Relaxed structures from a DFT study of interstitial H in amorphous In-Ga-Zn oxide (In:Ga:Zn = 1:4:1)

They can include metastable forms and reference structures, such as a clean host or a free molecule. Learned potentials proposed many of the starting structures, and made any amorphous part.

A periodic cell (Ga48HIn12O102Zn12, charge -1), relaxed in HSE06:
175
Lattice="12.8583 0 0 0 12.8583 0 0 0 12.8583" pbc="T T T"
O 0.733 7.413 0.028
O 2.604 10.932 0.013
Ga 11.859 8.149 0.136
Ga 6.13 10.173 0.137
Ga 9.72 2.405 0.251
In 1.693 12.802 0.293
Ga 6.5 6.757 0.37
Ga 3.424 5.197 0.556
O 7.453 11.468 0.635
O 6.044 1.177 0.692
O 8.143 5.852 0.69
O 10.976 6.476 0.678
Zn 11.629 12.403 0.84
O 11.227 1.587 0.889
O 6.746 8.546 0.92
O 4.156 3.499 0.995
O 1.486 2.109 1.2
Ga 5.051 12.459 1.239
Zn 7.034 4.293 1.433
Ga 9.017 11.373 1.616
O 3.439 0.433 1.674
O 8.631 2.851 1.696
O 5.097 10.621 1.654
O 2.028 8.888 1.77
O 0.477 12.182 1.846
O 5.909 5.968 1.949
Ga 3.142 2.301 1.964
In 12.556 2.739 1.995
O 11.766 8.774 2.005
O 2.965 5.813 2.29
Zn 7.089 1.528 2.352
Ga 11.3 5.997 2.399
Zn 3.598 9.727 2.36
O 10.567 11.983 2.511
O 11.072 4.182 2.583
O 8.857 9.732 2.599
Ga 0.591 8.221 2.651
O 0.19 6.405 2.853
O 6.483 3.199 3.048
In 6.859 8.807 2.964
O 8.23 12.812 3.022
Ga 4.572 6.471 3.059
O 5.629 0.036 3.185
Ga 9.415 3.549 3.187
Ga 10.357 8.877 3.206
O 10.122 7.035 3.432
Ga 0.331 0.008 3.48
O 4.676 8.306 3.46
O 11.933 1.357 3.593
O 0.976 3.707 3.577
Ga 1.617 5.427 3.556
Ga 10.025 0.465 3.673
O 3.715 2.461 3.746
In 3.761 0.097 4.044
O 3.395 10.759 4.124
Ga 6.954 12.002 4.106
Ga 5.212 3.542 4.24
O 1.823 0.62 4.314
O 8.61 4.658 4.349
O 0.706 8.815 4.332
O 9.622 2.154 4.402
O 4.64 5.27 4.442
O 6.354 10.282 4.397
Ga 8.736 6.426 4.512
O 7.277 7.518 4.518
Zn 1.568 10.463 4.724
Zn 1.856 2.529 4.828
O 12.843 11.684 4.879
O 10.651 9.352 5.049
Zn 11.709 2.553 5.149
O 2.161 6.275 5.101
Ga 4.68 9.602 5.051
O 9.984 12.351 5.3
Ga 11.236 11.026 5.463
O 11.066 4.15 5.927
O 7.229 12.512 5.885
O 4.516 0.582 5.974
Zn 9.255 3.373 6.048
O 5.485 3.198 6.108
In 1.139 7.829 6.122
O 9.158 7.072 6.219
In 3.938 6.075 6.262
O 4.457 8.198 6.318
O 12.096 7.016 6.357
O 12.705 1.683 6.49
Ga 10.634 8.068 6.511
O 2.373 2.654 6.625
O 1.629 9.882 6.568
O 4.559 10.766 6.633
Ga 4.074 2.158 6.841
Ga 5.624 12.257 6.815
Ga 8.883 12.768 6.764
O 5.93 5.974 6.893
In 7.248 7.527 6.868
In 0.371 12.689 7.019
Ga 11.767 5.3 7.137
O 11.743 11.261 7.237
Ga 6.453 4.267 7.317
O 8.263 4.394 7.27
O 9.316 1.551 7.405
Ga 2.874 10.755 7.528
O 0.601 4.872 7.645
O 2.256 12.442 7.725
O 3.597 4.886 7.932
O 2.089 7.329 7.882
O 9.013 11.335 7.935
O 6.55 9.204 7.959
In 0.698 2.818 8.088
Ga 4.758 8.684 8.121
O 10.517 8.778 8.198
O 10.634 5.946 8.44
Ga 10.618 10.574 8.506
O 6.227 12.4 8.524
O 4.404 2.024 8.627
Ga 2.014 5.526 8.654
O 7.678 6.593 8.836
O 11.572 3.226 8.896
Ga 8.996 5.191 8.876
O 3.371 9.65 8.91
Ga 10.066 2.203 8.963
O 0.468 0.869 9.106
O 6.1 3.997 9.129
In 7.42 10.731 9.203
O 4.67 7.423 9.448
Ga 5.223 0.71 9.633
O 2.063 3.611 9.607
Ga 4.071 3.71 9.554
Ga 1.908 8.305 9.566
O 8.951 3.498 9.724
Zn 5.769 5.855 9.679
Ga 2.05 12.844 9.689
In 11.354 7.419 9.846
O 0.136 8.826 9.806
O 3.855 12.41 9.878
O 1.971 6.496 10.229
O 10.974 10.988 10.234
O 1.498 11.157 10.185
O 10.657 0.976 10.284
Ga 7.991 7.49 10.442
O 8.285 9.266 10.419
H 4.294 5.092 10.464
Zn 7.299 3.201 10.638
Zn 11.566 4 10.745
O 8.043 12.009 10.74
Ga 12.515 1.1 10.832
O 9.318 6.235 10.762
O 6.299 1.438 10.898
O 12.211 5.801 10.884
Ga 12.746 10.632 10.884
In 3.683 10.77 11.106
O 1.937 0.989 11.342
O 3.89 2.752 11.267
Ga 4.505 7.777 11.281
O 2.771 8.727 11.314
Ga 9.699 12.633 11.314
Ga 1.948 2.94 11.415
O 6.495 6.923 11.357
O 0.047 2.77 11.462
O 5.324 9.461 11.468
O 10.68 8.332 11.625
Zn 9.705 9.933 11.552
Ga 0.961 6.043 11.69
O 12.58 12.47 11.919
Ga 7.034 0.097 12.123
O 10.208 3.927 12.237
O 5.346 11.94 12.241
O 8.74 1.048 12.346
O 6.617 3.784 12.371
Ga 5.251 2.6 12.486
O 1.929 4.645 12.453
Ga 9.631 5.657 12.512
O 12.816 9.818 12.534
O 4.371 6.624 12.729
Ga 1.694 9.214 12.824
O 10.036 11.416 12.778

A periodic cell (Ga48HIn12O102Zn12, charge +1), relaxed in r2SCAN:
175
Lattice="12.8583 0 0 0 12.8583 0 0 0 12.8583" pbc="T T T"
O 2.632 10.923 0.039
O 0.729 7.44 0.063
Ga 6.162 10.143 0.113
Ga 11.87 8.208 0.175
Ga 9.686 2.437 0.267
Ga 6.377 6.706 0.287
In 1.723 12.828 0.258
Ga 3.385 5.136 0.548
O 8.296 6.01 0.562
O 7.46 11.456 0.61
O 6.011 1.202 0.694
O 11.016 6.503 0.735
Zn 11.651 12.397 0.82
O 11.173 1.573 0.902
O 6.733 8.471 0.878
O 4.16 3.457 0.998
O 1.503 2.096 1.178
H 8.627 6.576 1.275
Ga 5.048 12.428 1.252
Zn 6.904 4.175 1.525
Ga 9.02 11.374 1.613
O 3.436 0.396 1.725
O 8.578 2.928 1.688
O 5.151 10.569 1.665
O 2.041 8.879 1.791
O 0.493 12.187 1.816
O 6.026 5.925 1.947
Ga 3.142 2.274 1.991
In 12.558 2.716 1.977
O 11.779 8.794 2.036
O 3.028 5.764 2.304
Zn 3.621 9.704 2.343
Zn 7.074 1.474 2.37
Ga 11.341 5.968 2.449
O 10.595 11.931 2.505
O 11.07 4.161 2.592
O 8.834 9.706 2.564
Ga 0.604 8.217 2.678
O 0.221 6.394 2.889
In 6.828 8.815 2.939
O 8.25 12.786 2.989
O 6.456 3.113 3.122
Ga 4.642 6.419 3.073
O 5.65 -0.001 3.167
Ga 9.409 3.533 3.202
Ga 10.342 8.874 3.206
O 10.056 7.011 3.364
O 4.694 8.261 3.443
Ga 0.343 12.835 3.465
O 11.938 1.331 3.585
O 0.988 3.682 3.566
Ga 1.653 5.398 3.569
Ga 10.057 0.438 3.655
O 3.687 2.436 3.782
In 3.751 0.055 4.014
O 3.416 10.717 4.122
Ga 6.977 11.967 4.094
Ga 5.183 3.491 4.301
O 1.809 0.572 4.383
O 9.612 2.123 4.393
O 8.567 4.631 4.357
O 0.704 8.816 4.359
O 6.365 10.252 4.431
O 4.718 5.259 4.494
Ga 8.733 6.396 4.53
O 7.253 7.485 4.515
Zn 1.591 10.455 4.728
Zn 1.804 2.498 4.851
O 12.839 11.641 4.853
O 10.613 9.324 5.048
Zn 11.684 2.526 5.134
O 2.176 6.245 5.129
Ga 4.683 9.579 5.061
O 9.996 12.341 5.293
Ga 11.229 10.994 5.449
O 4.533 0.508 5.939
O 11.027 4.12 5.906
O 7.25 12.487 5.864
Zn 9.22 3.32 6.059
In 1.137 7.833 6.139
O 5.447 3.154 6.167
O 9.15 7.034 6.231
In 3.921 6.051 6.307
O 12.085 7.003 6.309
O 4.528 8.157 6.322
O 12.716 1.654 6.454
Ga 10.619 8.053 6.517
O 2.39 2.698 6.632
O 1.648 9.906 6.589
O 4.574 10.717 6.68
Ga 4.037 2.033 6.81
In 7.2 7.566 6.777
Ga 5.659 12.205 6.798
Ga 8.892 12.752 6.758
In 0.418 12.636 6.934
O 5.894 5.958 7.046
Ga 11.758 5.293 7.074
O 11.768 11.226 7.218
Ga 6.428 4.207 7.35
O 8.226 4.371 7.284
O 9.275 1.564 7.381
O 0.579 4.838 7.614
Ga 2.881 10.785 7.574
O 2.295 12.495 7.719
O 2.09 7.288 7.891
O 9.036 11.332 7.949
O 6.549 9.185 8.012
In 0.659 2.773 8.066
O 3.608 4.93 8.094
Ga 4.749 8.706 8.129
O 10.517 8.763 8.211
O 10.674 5.922 8.425
Ga 10.649 10.573 8.504
O 6.313 12.431 8.485
O 4.39 1.932 8.607
Ga 1.931 5.499 8.679
O 7.737 6.672 8.788
O 11.539 3.176 8.901
Ga 9.014 5.22 8.851
O 3.347 9.623 8.93
Ga 9.99 2.207 8.958
O 0.49 0.857 9.137
O 5.957 4.08 9.216
In 7.437 10.727 9.219
Zn 5.885 6.015 9.342
Ga 4.012 3.596 9.401
O 4.587 7.38 9.44
Ga 5.279 0.646 9.615
O 2.013 3.578 9.582
Ga 1.924 8.274 9.585
Ga 2.11 0.034 9.705
O 8.889 3.52 9.718
In 11.36 7.437 9.827
O 0.16 8.827 9.819
O 3.916 12.329 9.789
O 11.025 10.975 10.232
O 1.557 11.191 10.205
O 10.588 0.966 10.273
O 1.887 6.449 10.263
Ga 8.01 7.527 10.444
O 8.313 9.303 10.479
Zn 7.281 3.311 10.698
Zn 11.609 3.945 10.706
O 9.334 6.244 10.687
O 7.961 12.088 10.731
Ga 12.422 1.091 10.773
O 6.178 1.528 10.94
Ga 12.793 10.65 10.87
O 12.079 5.793 11.016
In 3.687 10.756 11.108
O 3.935 3.297 11.245
O 6.496 6.883 11.288
Ga 4.514 7.763 11.266
O 2.782 8.686 11.338
Ga 9.609 12.678 11.34
O 2.265 1.07 11.358
Ga 1.948 2.973 11.417
O 5.351 9.441 11.436
O 0.062 2.711 11.464
Zn 9.785 9.952 11.559
O 10.665 8.293 11.667
Ga 0.883 6.047 11.752
O 12.672 12.52 11.904
Ga 6.978 0.133 12.152
O 10.238 3.91 12.197
O 5.322 11.935 12.251
O 8.669 1.111 12.351
Ga 5.246 2.654 12.435
O 6.627 3.876 12.438
Ga 9.913 5.699 12.352
O 1.833 4.637 12.515
O 12.822 9.856 12.54
O 4.396 6.529 12.685
Ga 1.704 9.226 12.848
O 10.048 11.468 12.756

A periodic cell (Ga48HIn12O102Zn12, charge +1), relaxed in HSE06:
175
Lattice="12.8583 0 0 0 12.8583 0 0 0 12.8583" pbc="T T T"
O 2.61 10.941 0.015
O 0.729 7.437 0.055
Ga 6.145 10.152 0.134
Ga 11.874 8.198 0.164
Ga 9.684 2.445 0.272
Ga 6.37 6.732 0.294
In 1.707 12.835 0.262
Ga 3.389 5.137 0.547
O 8.29 6.032 0.56
O 7.458 11.454 0.613
O 6.004 1.198 0.691
O 11.01 6.5 0.729
Zn 11.64 12.422 0.818
O 11.173 1.598 0.911
O 6.716 8.486 0.911
O 4.146 3.45 0.984
O 1.489 2.099 1.203
Ga 5.032 12.437 1.244
H 8.628 6.575 1.28
Zn 6.897 4.172 1.515
Ga 9.015 11.37 1.609
O 3.43 0.404 1.72
O 8.584 2.944 1.693
O 5.121 10.59 1.659
O 2.043 8.883 1.777
O 0.48 12.206 1.815
O 6.017 5.924 1.935
Ga 3.135 2.273 1.991
In 12.557 2.711 2.006
O 11.783 8.78 2.031
O 3.034 5.762 2.304
Zn 7.061 1.476 2.371
Ga 11.349 5.973 2.44
Zn 3.624 9.69 2.367
O 10.574 11.95 2.494
O 11.079 4.168 2.591
O 8.843 9.703 2.567
Ga 0.612 8.214 2.665
O 0.229 6.394 2.877
In 6.842 8.811 2.961
O 8.236 12.787 3.002
O 6.457 3.119 3.124
Ga 4.645 6.418 3.07
O 5.638 0.001 3.172
Ga 9.423 3.537 3.201
Ga 10.351 8.872 3.202
O 10.064 7.013 3.361
O 4.707 8.256 3.448
Ga 0.343 12.839 3.468
O 11.936 1.327 3.596
O 0.994 3.689 3.574
Ga 1.655 5.4 3.568
Ga 10.042 0.438 3.657
O 3.695 2.445 3.774
In 3.752 0.048 4.014
O 3.413 10.714 4.135
Ga 6.964 11.974 4.098
O 1.823 0.578 4.348
Ga 5.184 3.497 4.297
O 0.738 8.793 4.348
O 9.617 2.127 4.388
O 8.593 4.641 4.355
O 6.356 10.257 4.419
O 4.724 5.264 4.491
Ga 8.745 6.404 4.532
O 7.27 7.492 4.524
Zn 1.582 10.446 4.743
Zn 1.825 2.495 4.847
O 12.848 11.649 4.859
O 10.641 9.33 5.04
O 2.185 6.233 5.132
Ga 4.682 9.578 5.067
Zn 11.668 2.5 5.164
O 9.993 12.339 5.293
Ga 11.237 11.006 5.446
O 4.536 0.506 5.937
O 11.031 4.11 5.93
O 7.245 12.474 5.873
Zn 9.212 3.344 6.053
In 1.145 7.816 6.13
O 5.448 3.165 6.164
O 9.159 7.056 6.226
In 3.932 6.055 6.298
O 12.093 7 6.311
O 4.501 8.161 6.324
O 12.73 1.646 6.47
Ga 10.637 8.059 6.51
O 2.396 2.681 6.635
O 1.643 9.878 6.592
O 4.567 10.715 6.68
Ga 4.048 2.035 6.804
In 7.222 7.558 6.797
Ga 5.651 12.198 6.801
Ga 8.89 12.748 6.757
O 5.899 5.976 7.042
In 0.404 12.642 6.978
Ga 11.761 5.295 7.081
O 11.761 11.24 7.215
O 8.213 4.375 7.29
O 9.278 1.553 7.387
Ga 6.417 4.224 7.352
O 0.574 4.833 7.631
Ga 2.871 10.762 7.57
O 2.277 12.464 7.728
O 2.078 7.287 7.89
O 9.039 11.329 7.948
O 6.55 9.177 8.001
In 0.662 2.776 8.068
O 3.61 4.931 8.078
Ga 4.75 8.696 8.126
O 10.54 8.764 8.199
O 10.675 5.924 8.43
Ga 10.651 10.568 8.498
O 6.289 12.4 8.493
O 4.416 1.931 8.595
Ga 1.941 5.503 8.669
O 7.742 6.665 8.798
O 11.544 3.162 8.91
Ga 9.018 5.215 8.852
O 3.35 9.614 8.927
Ga 9.994 2.203 8.958
O 0.495 0.858 9.137
O 5.948 4.091 9.211
In 7.448 10.727 9.211
Ga 4.013 3.588 9.388
Zn 5.896 6.022 9.369
O 4.599 7.387 9.451
Ga 5.272 0.637 9.616
O 2.027 3.572 9.568
Ga 1.921 8.271 9.58
Ga 2.098 0.021 9.72
O 8.886 3.516 9.707
In 11.367 7.434 9.83
O 0.16 8.812 9.82
O 3.902 12.338 9.814
O 11.035 10.965 10.219
O 1.546 11.181 10.199
O 10.586 0.962 10.277
O 1.903 6.448 10.254
Ga 8.019 7.527 10.45
O 8.315 9.301 10.46
Zn 7.272 3.291 10.685
Zn 11.612 3.951 10.713
O 9.339 6.246 10.692
O 7.962 12.083 10.732
Ga 12.422 1.093 10.77
O 6.178 1.514 10.935
Ga 12.79 10.641 10.867
O 12.101 5.798 10.999
In 3.684 10.758 11.114
O 3.937 3.266 11.227
O 6.508 6.899 11.3
Ga 4.497 7.772 11.271
O 2.773 8.692 11.334
Ga 9.597 12.691 11.347
O 2.241 1.067 11.366
O 0.069 2.712 11.447
Ga 1.952 2.972 11.4
O 5.329 9.441 11.469
Zn 9.793 9.956 11.539
Ga 0.897 6.052 11.74
O 10.671 8.294 11.658
O 12.667 12.526 11.901
Ga 6.975 0.127 12.152
O 10.224 3.915 12.195
O 5.326 11.935 12.252
O 8.664 1.118 12.356
Ga 5.242 2.649 12.43
O 6.623 3.858 12.432
Ga 9.896 5.699 12.357
O 1.852 4.642 12.494
O 12.819 9.847 12.531
O 4.398 6.529 12.678
O 10.038 11.473 12.747
Ga 1.7 9.237 12.842

A periodic cell (Ga48HIn12O102Zn12, charge +1), relaxed in r2SCAN:
175
Lattice="12.8583 0 0 0 12.8583 0 0 0 12.8583" pbc="T T T"
O 0.763 7.406 0.034
Ga 6.19 10.224 0.145
O 2.64 10.889 0.065
Ga 11.887 8.163 0.154
Ga 9.712 2.41 0.253
In 1.701 12.786 0.268
Ga 6.899 6.885 0.495
Ga 3.225 5.007 0.607
O 6.003 1.229 0.69
O 11.074 6.456 0.673
O 7.455 11.552 0.666
O 8.327 5.794 0.817
Zn 11.653 12.38 0.822
O 11.206 1.552 0.864
O 4.066 3.386 0.993
O 6.928 8.655 0.966
O 1.457 2.027 1.212
Ga 5.072 12.463 1.28
Zn 6.998 4.293 1.405
Ga 9.024 11.416 1.644
O 3.423 0.357 1.739
O 8.603 2.865 1.681
O 5.819 6.033 1.733
O 5.165 10.6 1.703
O 2.061 8.837 1.8
O 0.488 12.126 1.835
Ga 3.088 2.212 2.027
In 12.531 2.734 1.966
O 11.78 8.789 2.017
Zn 7.086 1.551 2.348
O 2.969 5.8 2.274
Zn 3.594 9.767 2.332
Ga 11.308 5.989 2.416
O 10.596 11.987 2.512
O 11.055 4.176 2.592
Ga 0.597 8.22 2.684
O 8.864 9.794 2.664
O 0.196 6.401 2.886
O 6.442 3.238 2.999
Ga 4.605 6.489 3.017
In 6.858 8.928 3.022
O 8.246 12.846 3.022
O 5.649 0.064 3.18
Ga 9.38 3.564 3.183
Ga 10.366 8.895 3.217
O 10.117 7.044 3.418
O 4.693 8.317 3.445
Ga 0.33 12.847 3.455
O 11.933 1.351 3.583
O 0.99 3.681 3.556
Ga 1.612 5.408 3.571
Ga 10.051 0.479 3.675
O 3.694 2.434 3.788
In 3.743 0.044 4.023
O 3.387 10.726 4.141
Ga 6.972 12.046 4.121
Ga 5.179 3.535 4.214
O 1.805 0.596 4.351
O 9.616 2.168 4.399
O 8.562 4.654 4.364
O 4.695 5.301 4.423
O 0.691 8.814 4.369
Ga 8.745 6.421 4.502
O 7.254 7.504 4.501
O 6.329 10.334 4.49
Zn 1.558 10.461 4.747
Zn 1.782 2.504 4.875
O 12.834 11.671 4.87
Zn 11.698 2.578 5.108
O 2.158 6.249 5.125
O 10.631 9.342 5.069
Ga 4.652 9.58 5.062
O 9.993 12.367 5.307
Ga 11.223 11.018 5.465
O 11.041 4.148 5.919
O 7.24 12.521 5.899
O 4.518 0.453 5.952
O 5.458 3.134 6.083
Zn 9.246 3.34 6.056
O 9.139 7.047 6.226
In 1.116 7.825 6.157
In 3.914 6.048 6.266
O 4.572 8.138 6.315
O 12.765 1.698 6.413
O 12.074 7.008 6.375
Ga 10.608 8.065 6.523
O 2.424 2.741 6.634
O 1.633 9.886 6.6
O 4.547 10.671 6.733
Ga 4.054 2.02 6.762
In 7.193 7.556 6.761
Ga 5.651 12.158 6.816
Ga 8.89 12.762 6.777
In 0.398 12.672 6.948
O 5.913 5.898 6.963
Ga 11.727 5.296 7.136
O 11.767 11.252 7.233
Ga 6.46 4.132 7.283
O 8.244 4.352 7.304
O 9.271 1.572 7.389
O 0.572 4.853 7.626
Ga 2.833 10.771 7.612
O 2.279 12.488 7.725
O 2.131 7.282 7.882
O 6.591 9.208 7.961
O 9.044 11.342 7.964
In 0.638 2.786 8.07
O 3.656 4.974 8.125
Ga 4.778 8.786 8.091
O 10.528 8.774 8.219
O 10.606 5.934 8.456
Ga 10.654 10.582 8.514
O 6.302 12.383 8.502
O 4.401 1.899 8.564
Ga 1.942 5.501 8.672
O 7.651 6.622 8.829
O 11.512 3.194 8.884
Ga 8.97 5.202 8.915
Ga 9.978 2.205 8.968
O 3.348 9.611 8.953
O 0.471 0.842 9.119
Zn 5.717 5.952 9.063
O 5.946 4.032 9.154
In 7.459 10.704 9.231
Ga 3.999 3.545 9.377
O 4.721 7.469 9.442
Ga 5.27 0.621 9.604
O 2.017 3.561 9.551
Ga 1.976 8.249 9.607
Ga 2.093 0.015 9.71
O 8.87 3.495 9.751
In 11.361 7.442 9.825
O 0.208 8.806 9.832
O 3.902 12.317 9.802
O 11.027 10.952 10.248
O 1.564 11.17 10.22
O 10.579 0.931 10.252
O 1.964 6.432 10.261
Ga 7.93 7.479 10.466
O 8.297 9.251 10.478
Zn 7.228 3.297 10.673
Zn 11.576 3.961 10.717
Ga 12.402 1.052 10.767
O 9.242 6.204 10.789
O 7.959 12.045 10.76
O 6.168 1.506 10.924
O 12.16 5.783 10.87
Ga 12.8 10.601 10.872
In 3.698 10.752 11.137
O 3.897 3.228 11.219
Ga 4.651 7.774 11.274
Ga 9.612 12.649 11.342
O 2.227 1.037 11.362
O 0.033 2.684 11.409
Ga 1.911 2.935 11.384
O 2.877 8.639 11.383
O 6.481 6.984 11.541
O 5.394 9.482 11.488
O 10.689 8.295 11.643
Zn 9.763 9.924 11.566
Ga 0.896 6.026 11.706
O 12.662 12.487 11.903
Ga 6.982 0.158 12.15
H 4.991 5.57 12.091
O 10.255 3.902 12.219
O 8.676 1.111 12.319
O 4.2 6.117 12.27
O 5.322 11.956 12.276
Ga 5.195 2.623 12.44
O 6.509 3.899 12.364
O 1.706 4.553 12.523
Ga 9.751 5.646 12.498
O 12.85 9.82 12.543
Ga 1.727 9.178 12.85
O 10.035 11.441 12.769

A periodic cell (Ga48HIn12O102Zn12, charge +1), relaxed in HSE06:
175
Lattice="12.8583 0 0 0 12.8583 0 0 0 12.8583" pbc="T T T"
O 0.761 7.403 0.025
O 2.615 10.905 0.039
Ga 11.889 8.154 0.142
Ga 6.176 10.229 0.17
Ga 9.709 2.417 0.258
In 1.685 12.792 0.27
Ga 6.893 6.902 0.506
Ga 3.225 5.004 0.604
O 5.994 1.227 0.686
O 11.06 6.462 0.673
O 7.455 11.547 0.667
O 8.317 5.808 0.813
Zn 11.642 12.403 0.819
O 11.206 1.576 0.872
O 4.051 3.377 0.978
O 6.911 8.663 1.003
O 1.444 2.032 1.236
Ga 5.055 12.472 1.273
Zn 6.996 4.299 1.397
Ga 9.021 11.408 1.637
O 3.414 0.362 1.733
O 8.608 2.875 1.687
O 5.815 6.04 1.731
O 5.137 10.621 1.698
O 2.067 8.837 1.781
O 0.474 12.147 1.833
Ga 3.083 2.209 2.026
In 12.529 2.727 1.995
O 11.79 8.776 2.013
Zn 7.078 1.557 2.343
O 2.973 5.789 2.277
Ga 11.317 5.994 2.409
Zn 3.599 9.75 2.356
O 10.572 12.007 2.5
O 11.063 4.183 2.587
Ga 0.609 8.213 2.668
O 8.879 9.787 2.663
O 0.206 6.399 2.873
O 6.444 3.246 3.001
Ga 4.605 6.487 3.015
In 6.879 8.921 3.049
O 8.23 12.85 3.035
O 5.633 0.066 3.183
Ga 9.395 3.567 3.182
Ga 10.381 8.892 3.213
O 10.13 7.046 3.42
O 4.706 8.31 3.452
Ga 0.33 12.852 3.458
O 11.93 1.346 3.593
O 0.987 3.686 3.571
Ga 1.613 5.405 3.574
Ga 10.033 0.479 3.677
O 3.698 2.446 3.779
In 3.742 0.034 4.022
Ga 6.956 12.055 4.124
Ga 5.179 3.541 4.21
O 3.385 10.723 4.153
O 1.818 0.602 4.32
O 9.623 2.172 4.396
O 8.586 4.665 4.359
O 4.701 5.306 4.423
O 0.733 8.787 4.354
Ga 8.762 6.429 4.508
O 7.277 7.512 4.521
O 6.322 10.338 4.477
Zn 1.55 10.45 4.76
Zn 1.805 2.502 4.869
O 12.843 11.678 4.873
Zn 11.688 2.553 5.138
O 2.165 6.232 5.131
O 10.664 9.35 5.06
Ga 4.653 9.579 5.065
O 9.987 12.364 5.306
Ga 11.231 11.033 5.461
O 4.519 0.451 5.948
O 11.046 4.138 5.941
O 7.233 12.507 5.907
O 5.459 3.143 6.08
Zn 9.241 3.366 6.05
In 1.128 7.809 6.148
O 9.155 7.066 6.225
In 3.926 6.054 6.258
O 4.542 8.142 6.316
O 12.773 1.688 6.433
O 12.086 7.005 6.377
Ga 10.631 8.073 6.514
O 2.429 2.721 6.637
O 1.625 9.861 6.603
O 4.541 10.668 6.73
Ga 4.063 2.02 6.757
In 7.222 7.549 6.783
Ga 5.642 12.152 6.819
Ga 8.886 12.758 6.776
O 5.919 5.915 6.962
In 0.389 12.678 6.989
Ga 11.73 5.3 7.142
O 11.76 11.27 7.228
Ga 6.452 4.144 7.283
O 8.233 4.356 7.308
O 9.27 1.559 7.399
O 0.567 4.847 7.644
Ga 2.823 10.75 7.606
O 2.264 12.459 7.735
O 2.12 7.28 7.88
O 6.591 9.2 7.951
O 9.046 11.337 7.961
In 0.637 2.789 8.075
O 3.659 4.975 8.108
Ga 4.779 8.779 8.086
O 10.554 8.777 8.206
O 10.61 5.936 8.464
Ga 10.659 10.579 8.506
O 6.278 12.354 8.51
O 4.425 1.896 8.554
Ga 1.951 5.505 8.66
O 7.655 6.619 8.836
O 11.515 3.179 8.895
Ga 8.974 5.201 8.919
O 3.351 9.603 8.946
Ga 9.978 2.201 8.971
O 0.477 0.842 9.122
O 5.936 4.04 9.145
Zn 5.717 5.96 9.057
In 7.469 10.705 9.222
Ga 3.999 3.537 9.364
O 4.733 7.478 9.45
O 2.03 3.554 9.537
Ga 5.264 0.613 9.606
Ga 1.976 8.246 9.602
Ga 2.083 0.002 9.724
O 8.864 3.493 9.738
In 11.376 7.442 9.824
O 0.211 8.793 9.829
O 3.89 12.325 9.828
O 11.039 10.942 10.233
O 1.554 11.16 10.212
O 10.575 0.93 10.261
O 1.971 6.43 10.25
Ga 7.928 7.479 10.471
O 8.292 9.251 10.462
Zn 7.217 3.285 10.659
Zn 11.58 3.967 10.725
Ga 12.401 1.054 10.765
O 9.231 6.203 10.796
O 7.959 12.044 10.757
O 6.168 1.494 10.921
O 12.171 5.789 10.863
Ga 12.799 10.591 10.867
In 3.697 10.754 11.145
O 3.9 3.205 11.202
Ga 4.642 7.781 11.278
O 2.206 1.035 11.369
O 0.041 2.686 11.392
Ga 1.915 2.934 11.369
O 2.87 8.642 11.376
Ga 9.598 12.662 11.351
O 5.369 9.483 11.527
Zn 9.772 9.925 11.541
O 6.482 7.008 11.556
O 10.696 8.294 11.63
Ga 0.906 6.029 11.695
O 12.658 12.492 11.901
H 4.997 5.585 12.102
Ga 6.977 0.152 12.151
O 10.238 3.906 12.215
O 8.67 1.115 12.33
O 4.205 6.124 12.279
O 5.326 11.958 12.279
Ga 5.191 2.622 12.435
O 6.504 3.891 12.358
O 1.723 4.557 12.502
Ga 9.739 5.646 12.5
O 12.848 9.808 12.532
Ga 1.724 9.185 12.84
O 10.027 11.444 12.758
